Relaxed structures: P63/mmc BaAgP(10-10) on P4mm PbTiO3(100)

2 cells of BaAgP(10-10) on 5 of PbTiO3(100), with [0001] along [02-1]; the film is strained by +3.3% and −2.0% in the plane and −0.2% along its normal. The learned potential PET-MAD placed the film on the substrate, for up to three pairs of terminations. DFT then relaxed up to 6 Å on each side of the interface, with the rest of the substrate held and the rest of the film rigid, and the same atoms of each slab alone.

The interface (24 Ag, 24 Ba, 75 O, 24 P, 25 Pb and 25 Ti atoms), relaxed in r2SCAN+rVV10:
197
Lattice="-7.7907 4.1329 0 -3.8953 -8.2659 0 0 0 56" pbc="T T F"
O -5.845 -5.685 6.554
Pb -7.781 -4.306 6.566
Pb -3.886 -4.306 6.566
O -9.741 -1.552 6.554
O -5.845 -1.552 6.554
O -1.95 -1.552 6.554
Pb -7.781 -0.173 6.566
Pb -3.886 -0.173 6.566
O -5.845 2.581 6.554
Pb -7.781 3.959 6.566
Ti -5.839 -6.052 8.402
O -7.793 -5.687 8.434
O -3.898 -5.687 8.434
O -9.745 -3.694 8.415
O -5.849 -3.694 8.415
O -1.954 -3.694 8.415
Ti -9.735 -1.919 8.402
Ti -5.839 -1.919 8.402
Ti -1.944 -1.919 8.402
O -7.793 -1.554 8.434
O -3.898 -1.554 8.434
O -5.849 0.439 8.415
O -1.954 0.439 8.415
Ti -5.839 2.214 8.402
O -7.793 2.578 8.434
O -5.847 -5.707 10.406
Pb -7.783 -4.147 10.43
Pb -3.887 -4.147 10.43
O -9.742 -1.575 10.406
O -5.847 -1.575 10.406
O -1.951 -1.575 10.406
Pb -7.783 -0.014 10.43
Pb -3.887 -0.015 10.43
O -5.847 2.558 10.406
Pb -7.783 4.118 10.43
Ti -5.843 -6.035 12.34
O -7.791 -5.723 12.34
O -3.895 -5.723 12.34
O -9.738 -3.69 12.34
O -5.843 -3.69 12.34
O -1.948 -3.69 12.34
Ti -9.738 -1.902 12.34
Ti -5.843 -1.902 12.34
Ti -1.948 -1.902 12.34
O -7.791 -1.59 12.34
O -3.895 -1.59 12.34
O -5.843 0.443 12.34
O -1.948 0.443 12.34
Ti -5.843 2.231 12.34
O -7.791 2.542 12.34
Pb -3.895 -8.25 14.288
O -5.843 -5.723 14.288
Pb -7.791 -4.117 14.288
Pb -3.895 -4.117 14.288
O -9.738 -1.59 14.288
O -5.843 -1.59 14.288
O -1.948 -1.59 14.288
Pb -7.791 0.016 14.288
Pb -3.895 0.016 14.288
O -5.843 2.542 14.288
Ti -5.843 -6.035 16.235
O -7.791 -5.723 16.235
O -3.895 -5.723 16.235
O -9.738 -3.69 16.235
O -5.843 -3.69 16.235
O -1.948 -3.69 16.235
Ti -9.738 -1.902 16.235
Ti -5.843 -1.902 16.235
Ti -1.948 -1.902 16.235
O -7.791 -1.59 16.235
O -3.895 -1.59 16.235
O -5.843 0.443 16.235
O -1.948 0.443 16.235
Ti -5.843 2.231 16.235
O -7.791 2.542 16.235
Pb -3.895 -8.25 18.183
O -5.843 -5.723 18.183
Pb -7.791 -4.117 18.183
Pb -3.895 -4.117 18.183
O -9.738 -1.59 18.183
O -5.843 -1.59 18.183
O -1.948 -1.59 18.183
Pb -7.791 0.016 18.183
Pb -3.895 0.016 18.183
O -5.843 2.542 18.183
O -3.896 -1.567 20.038
Ti -5.869 -6.032 20.088
O -7.784 -5.741 20.083
O -3.916 -5.724 20.13
O -5.824 -3.712 20.103
O -1.961 -3.662 20.094
Ti -5.853 -1.947 20.08
Ti -1.947 -1.892 20.081
O -1.989 0.452 20.109
Ti -5.828 2.257 20.149
O -9.738 -3.674 20.209
Ti -9.756 -1.894 20.166
O -7.768 -1.605 20.166
O -5.801 0.473 20.151
O -7.792 2.533 20.185
Pb -3.944 0.133 21.93
O -5.616 -1.693 22.04
O -5.893 -5.831 22.12
Pb -3.909 -4.087 22.115
O -2.162 -1.638 22.066
O -9.783 -1.45 22.065
Pb -7.874 0.066 22.133
O -5.689 2.451 22.142
Pb -11.607 -4.053 22.238
Pb -7.886 -3.945 22.375
O -9.782 -3.489 23.707
Ti -5.782 -1.923 23.843
O -7.789 2.437 23.784
Ti -5.9 -6.071 23.909
Ti -2.034 -1.807 23.858
O -7.675 -1.606 23.858
O -5.856 -3.696 24.025
O -1.932 -3.66 23.987
O -5.766 0.301 23.997
Ti -5.843 2.042 24.009
Ti -9.849 -1.684 24.144
O -1.909 0.414 24.084
O -3.947 -5.739 24.191
O -7.795 -5.757 24.333
O -3.847 -1.69 24.347
Ag -7.975 0.215 25.642
Ag -10.128 -3.986 25.824
P -9.208 -1.789 26.673
P -6.935 2.161 26.753
Ba -7.867 -5.031 27.665
Ba -2.349 -2.919 27.803
Ba -4.281 -7.035 27.95
Ba -6.018 -0.807 27.908
P -5.157 -3.933 29.156
Ag -9.057 -1.873 29.206
P -3.189 0.187 29.171
Ag -7.026 2.258 29.24
P -10.009 -3.928 30.415
P -8.071 0.198 30.407
Ag -6.149 -5.982 30.467
Ag -4.162 -1.882 30.468
Ba -3.196 -4.971 31.741
Ba -7.089 -2.904 31.742
Ba -1.248 -0.838 31.741
Ba -5.142 1.229 31.742
P -6.116 -6.004 33.038
Ag -10.012 -3.938 33.031
P -4.168 -1.871 33.038
Ag -8.064 0.195 33.031
Ag -5.142 -3.938 34.325
P -9.037 -1.873 34.319
Ag -3.195 0.195 34.325
P -7.089 2.26 34.319
Ba -4.17 -7.038 35.615
Ba -8.063 -4.971 35.615
Ba -2.222 -2.905 35.615
Ba -6.116 -0.838 35.615
P -5.142 -3.938 36.912
Ag -9.038 -1.871 36.905
P -3.195 0.195 36.912
Ag -7.09 2.261 36.905
Ag -6.116 -6.004 38.199
P -10.011 -3.939 38.192
Ag -4.168 -1.871 38.199
P -8.063 0.194 38.192
Ba -3.196 -4.971 39.489
Ba -7.089 -2.904 39.489
Ba -1.248 -0.838 39.489
Ba -5.142 1.229 39.489
P -6.116 -6.004 40.786
Ag -10.012 -3.938 40.779
P -4.168 -1.871 40.786
Ag -8.064 0.195 40.779
Ag -5.142 -3.938 42.072
P -9.037 -1.873 42.066
Ag -3.195 0.195 42.072
P -7.089 2.26 42.066
Ba -4.17 -7.038 43.363
Ba -8.063 -4.971 43.363
Ba -2.222 -2.905 43.363
Ba -6.116 -0.838 43.363
Ag -9.033 -1.873 44.632
Ag -7.085 2.26 44.632
P -5.143 -3.936 44.69
P -3.195 0.197 44.69
Ag -6.117 -6.007 45.96
P -10.011 -3.936 45.967
Ag -4.169 -1.874 45.96
P -8.064 0.197 45.967
Ba -3.149 -4.952 47.198
Ba -7.134 -2.927 47.2
Ba -1.201 -0.82 47.198
Ba -5.187 1.206 47.2
P -6.106 -6.003 48.535
P -4.159 -1.87 48.535
Ag -5.136 -3.931 49.473
Ag -3.189 0.202 49.473

The strained slab of P63/mmc BaAgP(10-10) alone (24 Ag, 24 Ba and 24 P atoms), relaxed in r2SCAN+rVV10:
72
Lattice="-7.7907 4.1329 0 -3.8953 -8.2659 0 0 0 38.4" pbc="T T F"
Ag -10.023 -3.945 7.32
Ag -8.076 0.188 7.319
P -9.048 -1.88 8.215
P -7.097 2.251 8.215
Ba -4.235 -7.069 9.556
Ba -8.021 -4.961 9.555
Ba -2.289 -2.937 9.556
Ba -6.072 -0.827 9.552
P -5.154 -3.949 10.809
Ag -9.049 -1.882 10.783
P -3.206 0.184 10.808
Ag -7.102 2.25 10.783
Ag -6.128 -6.016 12.118
P -10.024 -3.949 12.059
Ag -4.181 -1.883 12.119
P -8.076 0.184 12.06
Ba -3.208 -4.982 13.389
Ba -7.101 -2.915 13.39
Ba -1.26 -0.849 13.389
Ba -5.154 1.218 13.39
P -6.128 -6.015 14.686
Ag -10.024 -3.949 14.68
P -4.18 -1.882 14.686
Ag -8.076 0.184 14.68
Ag -5.154 -3.949 15.973
P -9.049 -1.884 15.967
Ag -3.207 0.184 15.973
P -7.101 2.249 15.967
Ba -4.181 -7.049 17.263
Ba -8.075 -4.982 17.264
Ba -2.234 -2.916 17.263
Ba -6.128 -0.849 17.264
P -5.154 -3.949 18.56
Ag -9.05 -1.883 18.553
P -3.206 0.184 18.56
Ag -7.102 2.25 18.553
Ag -6.128 -6.015 19.847
P -10.023 -3.95 19.841
Ag -4.18 -1.882 19.847
P -8.075 0.183 19.841
Ba -3.208 -4.982 21.137
Ba -7.101 -2.915 21.137
Ba -1.26 -0.849 21.137
Ba -5.154 1.218 21.137
P -6.128 -6.015 22.434
Ag -10.024 -3.949 22.427
P -4.18 -1.882 22.434
Ag -8.076 0.184 22.427
Ag -5.154 -3.949 23.721
P -9.049 -1.884 23.714
Ag -3.207 0.184 23.721
P -7.101 2.249 23.714
Ba -4.181 -7.049 25.011
Ba -8.075 -4.982 25.011
Ba -2.234 -2.916 25.011
Ba -6.128 -0.849 25.011
P -5.155 -3.947 26.338
Ag -9.045 -1.884 26.28
P -3.207 0.186 26.338
Ag -7.097 2.249 26.28
Ag -6.129 -6.018 27.608
P -10.023 -3.947 27.615
Ag -4.181 -1.885 27.608
P -8.076 0.186 27.615
Ba -3.161 -4.963 28.846
Ba -7.146 -2.938 28.849
Ba -1.213 -0.831 28.846
Ba -5.199 1.195 28.849
P -6.118 -6.014 30.183
P -4.171 -1.881 30.183
Ag -5.148 -3.941 31.122
Ag -3.201 0.191 31.122

The interface (24 Ag, 24 Ba, 75 O, 24 P, 25 Pb and 25 Ti atoms), relaxed in r2SCAN+rVV10:
197
Lattice="-7.7907 4.1329 0 -3.8953 -8.2659 0 0 0 57.6" pbc="T T F"
O -7.788 -5.756 7.024
O -3.892 -5.756 7.024
O -7.788 -1.623 7.024
O -3.892 -1.623 7.024
O -7.788 2.51 7.024
O -9.738 -3.665 7.134
O -5.842 -3.665 7.134
O -1.947 -3.665 7.134
O -5.842 0.468 7.134
O -1.947 0.468 7.134
Ti -5.845 -6.03 7.212
Ti -9.741 -1.897 7.212
Ti -5.845 -1.897 7.212
Ti -1.95 -1.897 7.212
Ti -5.845 2.236 7.212
Pb -3.896 -8.19 8.877
Pb -7.791 -4.057 8.877
Pb -3.896 -4.057 8.877
Pb -7.791 0.076 8.877
Pb -3.896 0.076 8.877
O -5.843 -5.753 9.022
O -9.738 -1.62 9.022
O -5.843 -1.62 9.022
O -1.948 -1.62 9.022
O -5.843 2.512 9.022
Ti -5.849 -6.039 11.008
O -7.79 -5.717 10.985
O -3.894 -5.717 10.985
O -9.74 -3.671 10.988
O -5.845 -3.671 10.988
O -1.949 -3.671 10.988
Ti -9.745 -1.906 11.008
Ti -5.849 -1.906 11.008
Ti -1.954 -1.906 11.008
O -7.79 -1.584 10.985
O -3.894 -1.584 10.985
O -5.844 0.461 10.988
O -1.949 0.462 10.988
Ti -5.849 2.227 11.008
O -7.79 2.549 10.985
Pb -3.895 -8.25 12.921
O -5.843 -5.723 12.921
Pb -7.791 -4.117 12.921
Pb -3.895 -4.117 12.921
O -9.738 -1.59 12.921
O -5.843 -1.59 12.921
O -1.948 -1.59 12.921
Pb -7.791 0.016 12.921
Pb -3.895 0.016 12.921
O -5.843 2.542 12.921
Ti -5.843 -6.035 14.869
O -7.791 -5.723 14.869
O -3.895 -5.723 14.869
O -9.738 -3.69 14.869
O -5.843 -3.69 14.869
O -1.948 -3.69 14.869
Ti -9.738 -1.902 14.869
Ti -5.843 -1.902 14.869
Ti -1.948 -1.902 14.869
O -7.791 -1.59 14.869
O -3.895 -1.59 14.869
O -5.843 0.443 14.869
O -1.948 0.443 14.869
Ti -5.843 2.231 14.869
O -7.791 2.542 14.869
Pb -3.895 -8.25 16.816
O -5.843 -5.723 16.816
Pb -7.791 -4.117 16.816
Pb -3.895 -4.117 16.816
O -9.738 -1.59 16.816
O -5.843 -1.59 16.816
O -1.948 -1.59 16.816
Pb -7.791 0.016 16.816
Pb -3.895 0.016 16.816
O -5.843 2.542 16.816
Ti -5.843 -6.035 18.764
O -7.791 -5.723 18.764
O -3.895 -5.723 18.764
O -9.738 -3.69 18.764
O -5.843 -3.69 18.764
O -1.948 -3.69 18.764
Ti -9.738 -1.902 18.764
Ti -5.843 -1.902 18.764
Ti -1.948 -1.902 18.764
O -7.791 -1.59 18.764
O -3.895 -1.59 18.764
O -5.843 0.443 18.764
O -1.948 0.443 18.764
Ti -5.843 2.231 18.764
O -7.791 2.542 18.764
O -5.845 -5.708 20.697
Pb -7.812 -4.13 20.673
Pb -3.875 -4.137 20.676
O -9.736 -1.581 20.7
O -5.851 -1.587 20.705
O -1.941 -1.583 20.695
Pb -7.787 -0.003 20.688
Pb -3.898 -0.02 20.678
O -5.839 2.554 20.703
Pb -7.782 4.122 20.681
Ti -5.84 -6.059 22.645
O -3.894 -1.627 22.634
O -7.79 -5.715 22.668
O -3.895 -5.692 22.65
O -9.724 -3.694 22.699
O -5.877 -3.704 22.712
O -1.878 -3.703 22.694
Ti -9.744 -1.908 22.71
Ti -5.814 -1.921 22.695
Ti -1.961 -1.919 22.693
O -7.791 -1.577 22.683
O -5.92 0.434 22.693
O -1.923 0.433 22.653
Ti -5.838 2.216 22.715
O -7.784 2.603 22.667
O -5.824 -5.715 24.535
Pb -7.779 -4.207 24.492
O -1.934 -1.544 24.538
Pb -7.785 -0.132 24.485
Pb -7.79 3.951 24.536
Pb -3.905 -4.326 24.592
O -9.75 -1.567 24.571
O -5.86 -1.565 24.567
Pb -3.827 -0.074 24.604
O -5.849 2.587 24.569
Ag -4.854 -2.114 26.628
Ag -6.466 -6.356 26.651
P -5.611 -4.231 27.748
P -3.662 -0.094 27.706
Ba -8.581 -5.301 28.921
Ba -2.66 -3.133 28.886
Ba -4.576 -7.283 29.027
Ba -6.647 -1.143 29.037
P -9.505 -2.155 30.241
P -7.565 1.98 30.228
Ag -5.61 -4.215 30.275
Ag -3.661 -0.091 30.261
P -6.594 -6.286 31.508
Ag -10.468 -4.232 31.546
P -4.631 -2.152 31.512
Ag -8.558 -0.069 31.541
Ba -3.665 -5.253 32.829
Ba -7.561 -3.187 32.829
Ba -1.717 -1.12 32.829
Ba -5.614 0.946 32.829
Ag -6.587 -6.286 34.119
P -10.482 -4.22 34.126
Ag -4.639 -2.154 34.119
P -8.534 -0.087 34.126
P -5.612 -4.221 35.406
Ag -9.508 -2.153 35.412
P -3.664 -0.088 35.406
Ag -7.56 1.98 35.412
Ba -4.638 -7.319 36.703
Ba -8.535 -5.253 36.703
Ba -2.691 -3.186 36.703
Ba -6.587 -1.12 36.703
Ag -5.613 -4.22 37.993
P -9.508 -2.153 38
Ag -3.665 -0.087 37.993
P -7.56 1.98 38
P -6.586 -6.287 39.28
Ag -10.482 -4.22 39.286
P -4.638 -2.154 39.28
Ag -8.534 -0.087 39.286
Ba -3.665 -5.253 40.577
Ba -7.561 -3.187 40.577
Ba -1.717 -1.12 40.577
Ba -5.614 0.946 40.577
Ag -6.587 -6.286 41.867
P -10.482 -4.22 41.873
Ag -4.639 -2.154 41.867
P -8.534 -0.087 41.873
P -5.612 -4.221 43.154
Ag -9.508 -2.153 43.16
P -3.664 -0.088 43.154
Ag -7.56 1.98 43.16
Ba -4.638 -7.319 44.451
Ba -8.535 -5.253 44.45
Ba -2.691 -3.186 44.451
Ba -6.587 -1.12 44.45
Ag -5.608 -4.222 45.719
Ag -3.66 -0.089 45.719
P -9.509 -2.151 45.777
P -7.561 1.981 45.777
Ag -10.483 -4.222 47.048
Ag -8.535 -0.089 47.048
P -6.586 -6.284 47.054
P -4.639 -2.152 47.054
Ba -3.709 -5.275 48.288
Ba -7.515 -3.168 48.286
Ba -1.762 -1.143 48.288
Ba -5.567 0.965 48.286
P -10.472 -4.219 49.622
P -8.525 -0.086 49.622
Ag -9.502 -2.146 50.561
Ag -7.555 1.987 50.561
